Relaxed structures from a DFT study of Al on Ga's site at the threading edge (a-type) dislocation in GaN (P63mc)

They can include metastable forms and reference structures, such as a clean host or a free molecule. Learned potentials proposed many of the starting structures, and made any amorphous part.

The defect in the dipole's cell (AlGa339N340), relaxed in r2SCAN:
680
Lattice="27.1054 0 -0.0001 1.511 27.6512 -0.0001 0 0 10.3674" pbc="T T T"
Ga 16.19 1.612 0
Ga 19.521 1.553 -0.001
Ga 12.821 1.767 0.001
Ga 26.247 1.754 -0.001
Ga 2.555 1.934 -0.001
Ga 9.427 1.945 0
Ga 4.121 4.734 0.001
Ga 7.867 4.751 0.002
Ga 19.522 7.014 -0.001
Ga 17.974 9.809 0.003
Ga 21.074 9.775 0.002
Ga 14.91 9.945 0.002
Ga 24.165 9.853 0.001
Ga 27.194 10.046 0
Ga 11.895 10.131 0.002
Ga 19.519 12.546 0.004
Ga 22.579 12.569 0.002
Ga 16.496 12.695 0.003
Ga 25.587 12.768 -0.001
Ga 13.501 12.897 0.003
Ga 10.526 13.124 0.002
Ga 7.513 13.287 0
Ga 21.038 15.261 0.001
Ga 18.054 15.425 0.003
Ga 15.079 15.665 0.005
Ga 12.08 15.864 0.005
Ga 2.894 15.974 0.001
Ga 9.046 16.015 0.004
Ga 5.968 16.056 0.002
Ga 19.652 18.104 0.011
Ga 16.734 18.418 0.01
Ga 13.702 18.606 0.007
Ga 1.268 18.685 0.001
Ga 10.624 18.747 0.005
Ga 4.376 18.796 0.002
Ga 7.506 18.816 0.003
Ga 18.869 21.103 0.025
Ga 15.579 21.287 0.001
Ga 12.341 21.447 0.002
Ga 9.118 21.541 0.001
Ga 5.891 21.557 0
Ga 21.035 23.697 0.006
Ga 17.531 23.891 0.008
Ga 24.545 23.916 0.002
Ga 14.146 24.076 0.002
Ga 10.809 24.226 0.001
Ga 7.506 24.284 0
Ga 19.347 26.491 0
Ga 22.719 26.494 -0.001
Ga 15.943 26.658 0.003
Ga 26.139 26.666 0.001
Ga 2.441 26.841 0
Ga 12.555 26.837 0.002
Ga 5.834 26.992 -0.001
Ga 9.176 26.99 0
N 17.977 9.818 1.948
N 21.077 9.781 1.946
N 24.169 9.862 1.945
N 14.906 9.956 1.95
N 11.877 10.146 1.947
N 27.21 10.056 1.943
N 3.034 10.377 1.924
N 8.942 10.419 1.926
N 5.988 10.65 1.901
N 19.525 12.564 1.939
N 22.571 12.587 1.937
N 16.503 12.707 1.945
N 25.58 12.779 1.938
N 13.508 12.917 1.948
N 1.435 13.069 1.936
N 10.532 13.137 1.941
N 4.437 13.294 1.93
N 7.526 13.315 1.931
N 21.032 15.304 1.922
N 18.047 15.432 1.936
N 24.019 15.479 1.929
N 15.082 15.685 1.949
N 26.972 15.784 1.938
N 12.087 15.881 1.946
N 2.885 15.991 1.939
N 9.057 16.032 1.943
N 5.969 16.07 1.941
N 19.568 18.143 1.936
N 22.483 18.14 1.902
N 16.69 18.437 1.947
N 25.364 18.499 1.933
N 13.684 18.622 1.949
N 1.284 18.696 1.941
N 4.382 18.802 1.945
N 7.509 18.822 1.947
N 10.622 18.758 1.948
N 23.481 21.184 1.916
N 26.58 21.341 1.946
N 19.521 1.532 1.964
N 16.193 1.587 1.966
N 22.857 1.575 1.965
N 12.82 1.744 1.966
N 26.25 1.727 1.964
N 2.56 1.909 1.967
N 9.423 1.923 1.968
N 5.995 2.086 1.974
N 17.881 4.279 1.96
N 21.164 4.265 1.96
N 24.472 4.336 1.961
N 14.586 4.371 1.962
N 0.73 4.495 1.963
N 11.243 4.534 1.965
N 4.168 4.707 1.972
N 7.818 4.725 1.974
N 19.524 7.011 1.955
N 22.733 7.032 1.954
N 16.322 7.075 1.956
N 25.954 7.146 1.954
N 13.12 7.213 1.957
N 2.092 7.361 1.952
N 9.892 7.412 1.954
N 5.211 7.796 1.952
N 6.78 7.806 1.953
N 18.625 21.111 1.962
N 15.493 21.301 1.952
N 12.317 21.447 1.955
N 2.678 21.484 1.951
N 9.114 21.537 1.955
N 5.898 21.551 1.953
N 21.033 23.64 1.982
N 17.523 23.871 1.974
N 24.559 23.904 1.966
N 14.139 24.06 1.964
N 27.955 24.081 1.959
N 4.198 24.223 1.96
N 10.809 24.21 1.962
N 7.507 24.268 1.961
N 19.351 26.46 1.971
N 22.714 26.462 1.97
N 15.944 26.631 1.968
N 26.141 26.638 1.965
N 2.442 26.814 1.963
N 12.556 26.813 1.966
N 5.831 26.967 1.966
N 9.181 26.967 1.967
Ga 22.09 20.004 2.419
Ga 17.85 0.672 2.592
Ga 21.192 0.672 2.591
Ga 14.474 0.823 2.593
Ga 24.585 0.824 2.592
Ga 0.887 1 2.593
Ga 11.086 1.002 2.594
Ga 4.308 1.17 2.591
Ga 7.681 1.171 2.591
Ga 16.217 3.437 2.592
Ga 19.52 3.381 2.592
Ga 22.83 3.423 2.591
Ga 12.882 3.586 2.593
Ga 26.185 3.565 2.592
Ga 2.482 3.75 2.596
Ga 9.499 3.768 2.597
Ga 5.995 3.965 2.597
Ga 17.908 6.123 2.593
Ga 21.135 6.108 2.593
Ga 14.685 6.216 2.593
Ga 24.373 6.177 2.592
Ga 0.528 6.332 2.591
Ga 11.449 6.376 2.592
Ga 3.818 6.531 2.592
Ga 8.174 6.552 2.594
Ga 19.519 8.849 2.595
Ga 16.401 8.917 2.597
Ga 22.649 8.87 2.595
Ga 25.756 8.982 2.595
Ga 13.323 9.057 2.597
Ga 1.699 9.187 2.596
Ga 10.291 9.246 2.598
Ga 4.61 9.553 2.59
Ga 7.377 9.57 2.59
Ga 17.979 11.65 2.597
Ga 21.057 11.61 2.594
Ga 24.13 11.694 2.593
Ga 14.945 11.799 2.596
Ga 27.15 11.898 2.591
Ga 11.945 11.997 2.595
Ga 3.006 12.198 2.591
Ga 8.972 12.24 2.593
Ga 5.987 12.406 2.592
Ga 19.513 14.38 2.595
Ga 22.572 14.405 2.589
Ga 16.499 14.539 2.596
Ga 25.579 14.611 2.588
Ga 13.523 14.765 2.595
Ga 1.436 14.9 2.59
Ga 10.528 14.969 2.594
Ga 4.445 15.099 2.594
Ga 7.506 15.12 2.595
Ga 21.041 17.102 2.576
Ga 18.055 17.243 2.592
Ga 24.006 17.301 2.581
Ga 15.127 17.53 2.597
Ga 26.935 17.62 2.589
Ga 12.114 17.718 2.595
Ga 2.859 17.814 2.592
Ga 5.951 17.891 2.593
Ga 9.051 17.856 2.594
Al 19.839 19.878 2.564
Ga 16.973 20.262 2.59
Ga 25.076 20.312 2.583
Ga 13.858 20.453 2.59
Ga 28.22 20.519 2.585
Ga 4.306 20.629 2.589
Ga 10.691 20.588 2.591
Ga 7.503 20.65 2.591
Ga 19.172 22.896 2.598
Ga 22.908 22.93 2.586
Ga 15.766 23.119 2.59
Ga 26.316 23.155 2.582
Ga 2.56 23.311 2.587
Ga 12.435 23.279 2.59
Ga 5.864 23.384 2.589
Ga 9.144 23.372 2.59
Ga 21.032 25.544 2.589
Ga 17.604 25.711 2.593
Ga 24.473 25.733 2.59
Ga 14.208 25.895 2.593
Ga 27.884 25.911 2.59
Ga 4.167 26.062 2.59
Ga 7.506 26.111 2.59
Ga 10.838 26.051 2.592
N 17.912 6.127 4.547
N 21.128 6.114 4.546
N 14.71 6.216 4.546
N 24.348 6.182 4.544
N 0.447 6.323 4.541
N 11.534 6.363 4.543
N 3.561 6.49 4.521
N 8.437 6.509 4.523
N 19.516 8.843 4.54
N 16.403 8.906 4.54
N 22.643 8.864 4.538
N 13.341 9.041 4.539
N 25.74 8.97 4.535
N 1.661 9.167 4.531
N 10.332 9.222 4.535
N 4.538 9.538 4.502
N 7.453 9.555 4.503
N 17.968 11.632 4.536
N 21.055 11.596 4.533
N 24.139 11.675 4.531
N 14.937 11.782 4.538
N 27.156 11.882 4.532
N 11.942 11.977 4.538
N 3.003 12.192 4.523
N 8.978 12.234 4.526
N 5.988 12.371 4.512
N 19.498 14.35 4.526
N 22.585 14.373 4.521
N 16.492 14.526 4.535
N 25.587 14.599 4.527
N 13.515 14.746 4.54
N 1.443 14.889 4.53
N 10.522 14.957 4.535
N 4.452 15.082 4.528
N 7.499 15.103 4.53
N 21.031 17.015 4.493
N 18.077 17.242 4.522
N 23.984 17.292 4.51
N 15.145 17.516 4.543
N 26.918 17.611 4.531
N 12.118 17.708 4.542
N 2.854 17.806 4.535
N 9.048 17.848 4.539
N 5.947 17.885 4.537
N 20.215 19.852 4.496
N 21.799 19.867 4.517
N 17.126 20.247 4.549
N 24.929 20.305 4.539
N 28.175 20.521 4.544
N 4.292 20.634 4.545
N 10.703 20.589 4.548
N 7.502 20.655 4.546
N 17.846 0.696 4.559
N 21.195 0.698 4.558
N 14.472 0.848 4.557
N 24.584 0.852 4.556
N 0.886 1.029 4.557
N 11.086 1.026 4.559
N 4.312 1.204 4.562
N 7.676 1.203 4.563
N 19.519 3.396 4.553
N 22.828 3.442 4.553
N 16.218 3.453 4.554
N 12.889 3.601 4.554
N 26.177 3.584 4.553
N 2.469 3.765 4.56
N 9.513 3.778 4.562
N 5.995 4.025 4.574
N 13.904 20.45 4.551
N 19.208 22.935 4.57
N 22.857 22.959 4.559
N 15.785 23.127 4.56
N 26.295 23.17 4.552
N 2.553 23.33 4.551
N 12.44 23.292 4.555
N 5.862 23.4 4.551
N 9.145 23.385 4.552
N 21.031 25.577 4.567
N 17.605 25.737 4.561
N 24.467 25.756 4.558
N 14.209 25.917 4.558
N 27.881 25.939 4.555
N 4.169 26.09 4.556
N 7.505 26.133 4.556
N 10.834 26.076 4.558
Ga 4.884 7.714 5.086
Ga 7.11 7.729 5.088
Ga 16.19 1.612 5.183
Ga 19.521 1.553 5.183
Ga 22.859 1.603 5.182
Ga 12.821 1.767 5.184
Ga 26.247 1.754 5.183
Ga 2.554 1.934 5.183
Ga 9.427 1.945 5.184
Ga 5.995 2.12 5.181
Ga 17.882 4.293 5.182
Ga 21.162 4.281 5.182
Ga 14.592 4.385 5.181
Ga 24.465 4.354 5.18
Ga 0.71 4.509 5.178
Ga 11.263 4.544 5.178
Ga 4.121 4.734 5.184
Ga 7.867 4.751 5.185
Ga 19.522 7.014 5.183
Ga 22.719 7.037 5.182
Ga 16.334 7.076 5.182
Ga 25.91 7.147 5.179
Ga 13.166 7.21 5.18
Ga 1.945 7.352 5.179
Ga 10.042 7.4 5.181
Ga 17.973 9.808 5.187
Ga 21.074 9.774 5.186
Ga 14.91 9.945 5.186
Ga 24.165 9.853 5.185
Ga 27.194 10.047 5.184
Ga 11.895 10.131 5.186
Ga 3.012 10.376 5.179
Ga 8.968 10.416 5.18
Ga 5.989 10.574 5.168
Ga 19.518 12.545 5.188
Ga 22.579 12.569 5.185
Ga 16.496 12.694 5.187
Ga 25.587 12.768 5.182
Ga 13.5 12.897 5.186
Ga 1.442 13.059 5.182
Ga 10.526 13.124 5.185
Ga 4.45 13.266 5.182
Ga 7.513 13.287 5.184
Ga 21.037 15.26 5.185
Ga 18.051 15.421 5.19
Ga 24.016 15.472 5.18
Ga 15.078 15.664 5.188
Ga 26.977 15.77 5.181
Ga 12.079 15.864 5.188
Ga 2.893 15.975 5.184
Ga 9.046 16.015 5.187
Ga 5.967 16.056 5.185
Ga 19.641 18.09 5.188
Ga 22.408 18.121 5.169
Ga 16.729 18.415 5.196
Ga 25.321 18.479 5.182
Ga 13.699 18.606 5.191
Ga 1.266 18.684 5.184
Ga 10.623 18.747 5.189
Ga 4.375 18.796 5.185
Ga 7.505 18.816 5.187
Ga 18.839 21.111 5.193
Ga 23.194 21.129 5.167
Ga 15.573 21.286 5.189
Ga 26.493 21.333 5.178
Ga 12.339 21.447 5.186
Ga 2.651 21.488 5.181
Ga 9.117 21.542 5.185
Ga 5.89 21.557 5.184
Ga 21.032 23.697 5.189
Ga 17.53 23.895 5.192
Ga 24.543 23.913 5.185
Ga 14.145 24.076 5.186
Ga 27.945 24.1 5.182
Ga 4.195 24.242 5.182
Ga 10.809 24.226 5.185
Ga 7.506 24.284 5.184
Ga 19.347 26.492 5.184
Ga 22.719 26.494 5.183
Ga 15.943 26.659 5.187
Ga 26.138 26.665 5.184
Ga 2.441 26.841 5.183
Ga 12.555 26.837 5.185
Ga 5.834 26.992 5.183
Ga 9.176 26.99 5.183
N 19.521 1.532 7.148
N 16.193 1.587 7.15
N 22.857 1.575 7.148
N 12.819 1.745 7.149
N 26.25 1.726 7.148
N 17.881 4.279 7.144
N 21.164 4.265 7.143
N 24.472 4.336 7.144
N 14.586 4.371 7.146
N 0.73 4.495 7.147
N 11.243 4.534 7.149
N 19.524 7.01 7.138
N 22.733 7.032 7.138
N 16.322 7.075 7.14
N 25.955 7.145 7.138
N 13.12 7.213 7.141
N 2.092 7.361 7.136
N 9.892 7.412 7.138
N 5.211 7.796 7.135
N 6.78 7.806 7.136
N 17.976 9.817 7.132
N 21.077 9.781 7.13
N 24.169 9.86 7.128
N 14.906 9.956 7.133
N 11.877 10.146 7.131
N 27.21 10.055 7.126
N 3.035 10.377 7.108
N 8.942 10.419 7.109
N 5.988 10.65 7.085
N 19.525 12.562 7.123
N 22.572 12.584 7.12
N 16.503 12.707 7.129
N 25.581 12.777 7.122
N 13.508 12.917 7.131
N 1.435 13.069 7.12
N 10.532 13.137 7.124
N 4.437 13.294 7.114
N 7.526 13.315 7.115
N 21.035 15.297 7.106
N 18.046 15.432 7.123
N 24.021 15.474 7.111
N 15.083 15.686 7.132
N 26.972 15.784 7.122
N 12.087 15.881 7.13
N 2.885 15.991 7.123
N 9.057 16.032 7.126
N 5.969 16.07 7.124
N 19.571 18.114 7.097
N 22.484 18.127 7.085
N 16.693 18.441 7.133
N 25.363 18.498 7.117
N 13.684 18.622 7.133
N 1.284 18.696 7.125
N 4.382 18.802 7.129
N 7.509 18.822 7.131
N 10.622 18.758 7.132
N 18.587 21.153 7.118
N 23.463 21.176 7.1
N 15.493 21.299 7.14
N 26.578 21.343 7.128
N 12.316 21.447 7.139
N 2.677 21.484 7.134
N 9.114 21.537 7.138
N 5.898 21.551 7.137
N 24.557 23.9 7.149
N 14.138 24.061 7.148
N 27.955 24.081 7.143
N 4.198 24.223 7.143
N 10.809 24.21 7.146
N 7.507 24.268 7.145
N 26.14 26.637 7.148
N 2.442 26.813 7.147
N 12.555 26.813 7.149
N 5.831 26.967 7.15
N 2.56 1.909 7.151
N 9.423 1.924 7.152
N 5.995 2.086 7.158
N 4.168 4.707 7.156
N 7.818 4.725 7.157
N 21.029 23.638 7.166
N 17.515 23.883 7.157
N 19.351 26.461 7.155
N 22.714 26.461 7.154
N 15.942 26.635 7.151
N 9.18 26.967 7.151
Ga 19.916 19.937 7.684
Ga 22.142 19.951 7.667
Ga 17.851 0.673 7.776
Ga 21.192 0.672 7.775
Ga 14.473 0.825 7.777
Ga 24.585 0.824 7.776
Ga 0.887 1 7.777
Ga 11.085 1.002 7.778
Ga 4.308 1.17 7.775
Ga 7.681 1.171 7.775
Ga 16.217 3.438 7.776
Ga 19.52 3.381 7.776
Ga 22.83 3.423 7.775
Ga 12.882 3.587 7.777
Ga 26.185 3.565 7.776
Ga 2.482 3.75 7.78
Ga 9.499 3.768 7.781
Ga 5.995 3.965 7.781
Ga 17.908 6.123 7.777
Ga 21.135 6.108 7.776
Ga 14.685 6.216 7.777
Ga 24.373 6.177 7.775
Ga 0.528 6.332 7.774
Ga 11.449 6.377 7.776
Ga 3.818 6.531 7.776
Ga 8.174 6.552 7.778
Ga 19.519 8.849 7.779
Ga 16.401 8.917 7.78
Ga 22.649 8.87 7.778
Ga 25.756 8.982 7.779
Ga 13.323 9.057 7.781
Ga 1.699 9.187 7.78
Ga 10.291 9.246 7.781
Ga 4.61 9.553 7.773
Ga 7.377 9.57 7.774
Ga 17.979 11.649 7.78
Ga 21.057 11.609 7.778
Ga 24.13 11.692 7.777
Ga 14.944 11.799 7.78
Ga 27.151 11.898 7.775
Ga 11.945 11.998 7.778
Ga 3.006 12.198 7.775
Ga 8.972 12.24 7.777
Ga 5.987 12.406 7.776
Ga 19.512 14.379 7.778
Ga 22.574 14.401 7.774
Ga 16.498 14.539 7.78
Ga 25.581 14.609 7.772
Ga 13.523 14.765 7.779
Ga 1.436 14.9 7.774
Ga 10.528 14.969 7.778
Ga 4.445 15.099 7.777
Ga 7.506 15.12 7.778
Ga 21.036 17.094 7.761
Ga 18.059 17.25 7.78
Ga 24.012 17.291 7.763
Ga 15.129 17.531 7.781
Ga 26.935 17.62 7.772
Ga 12.114 17.718 7.779
Ga 2.859 17.814 7.776
Ga 5.951 17.891 7.777
Ga 9.051 17.856 7.778
Ga 16.984 20.263 7.782
Ga 25.079 20.314 7.762
Ga 13.859 20.453 7.774
Ga 28.22 20.519 7.768
Ga 4.305 20.629 7.772
Ga 10.692 20.588 7.775
Ga 7.503 20.65 7.774
Ga 19.161 22.909 7.783
Ga 22.906 22.93 7.77
Ga 15.764 23.119 7.773
Ga 26.316 23.156 7.767
Ga 2.56 23.311 7.77
Ga 12.434 23.279 7.774
Ga 5.864 23.384 7.773
Ga 9.144 23.372 7.774
Ga 21.032 25.544 7.773
Ga 17.601 25.717 7.778
Ga 24.472 25.731 7.774
Ga 14.207 25.895 7.777
Ga 27.884 25.911 7.774
Ga 4.167 26.062 7.774
Ga 7.506 26.111 7.774
Ga 10.837 26.051 7.775
N 17.847 0.696 9.743
N 21.195 0.698 9.742
N 14.473 0.848 9.741
N 24.584 0.853 9.739
N 0.886 1.029 9.741
N 11.086 1.026 9.742
N 4.312 1.204 9.746
N 7.676 1.203 9.746
N 19.519 3.396 9.737
N 22.828 3.442 9.736
N 16.218 3.453 9.737
N 12.889 3.601 9.738
N 26.177 3.585 9.736
N 2.469 3.765 9.744
N 9.513 3.778 9.745
N 17.912 6.127 9.73
N 21.128 6.114 9.73
N 14.71 6.216 9.73
N 24.348 6.182 9.728
N 0.447 6.323 9.724
N 11.534 6.363 9.726
N 3.561 6.489 9.705
N 8.437 6.509 9.707
N 19.516 8.843 9.724
N 16.403 8.906 9.724
N 22.643 8.864 9.722
N 13.341 9.041 9.723
N 25.741 8.97 9.719
N 1.661 9.167 9.715
N 10.333 9.222 9.718
N 4.538 9.538 9.686
N 7.453 9.555 9.687
N 17.968 11.633 9.719
N 21.056 11.596 9.717
N 24.139 11.675 9.715
N 14.938 11.783 9.722
N 27.157 11.882 9.716
N 11.942 11.977 9.722
N 3.003 12.192 9.707
N 8.978 12.234 9.709
N 5.989 12.371 9.696
N 19.5 14.351 9.709
N 22.587 14.373 9.705
N 16.494 14.529 9.719
N 25.589 14.598 9.711
N 13.517 14.747 9.724
N 1.444 14.889 9.713
N 10.522 14.958 9.719
N 4.452 15.082 9.712
N 7.5 15.103 9.713
N 21.034 17.018 9.68
N 18.089 17.25 9.711
N 23.992 17.288 9.692
N 15.149 17.518 9.726
N 26.921 17.611 9.715
N 12.12 17.708 9.726
N 2.856 17.806 9.719
N 9.049 17.848 9.723
N 5.948 17.885 9.721
N 20.255 19.858 9.725
N 21.823 19.869 9.715
N 17.141 20.252 9.741
N 24.937 20.305 9.718
N 13.907 20.45 9.735
N 28.177 20.521 9.727
N 4.293 20.634 9.728
N 10.704 20.589 9.732
N 7.502 20.655 9.73
N 22.86 22.961 9.741
N 15.785 23.129 9.743
N 26.297 23.171 9.736
N 2.554 23.33 9.734
N 12.441 23.292 9.739
N 5.862 23.4 9.735
N 9.145 23.385 9.736
N 21.032 25.577 9.75
N 17.606 25.736 9.746
N 24.467 25.757 9.741
N 14.209 25.917 9.742
N 27.882 25.939 9.738
N 4.169 26.09 9.74
N 7.505 26.133 9.739
N 10.834 26.076 9.741
N 5.996 4.025 9.757
N 19.21 22.93 9.758
Ga 4.884 7.714 10.27
Ga 7.11 7.729 10.271
Ga 22.859 1.603 10.366
Ga 5.995 2.12 10.364
Ga 17.882 4.293 10.366
Ga 21.162 4.281 10.365
Ga 14.592 4.385 10.364
Ga 24.465 4.354 10.364
Ga 0.71 4.509 10.361
Ga 11.263 4.544 10.362
Ga 22.719 7.037 10.365
Ga 16.334 7.076 10.366
Ga 25.91 7.147 10.363
Ga 13.167 7.21 10.364
Ga 1.945 7.352 10.363
Ga 10.042 7.4 10.364
Ga 3.012 10.376 10.362
Ga 8.968 10.416 10.364
Ga 5.989 10.574 10.352
Ga 1.443 13.059 10.365
Ga 4.451 13.266 10.366
Ga 24.019 15.47 10.365
Ga 26.979 15.769 10.365
Ga 22.419 18.113 10.361
Ga 25.326 18.479 10.366
Ga 23.217 21.137 10.357
Ga 26.498 21.333 10.364
Ga 2.652 21.488 10.365
Ga 27.946 24.1 10.366
Ga 4.195 24.242 10.366
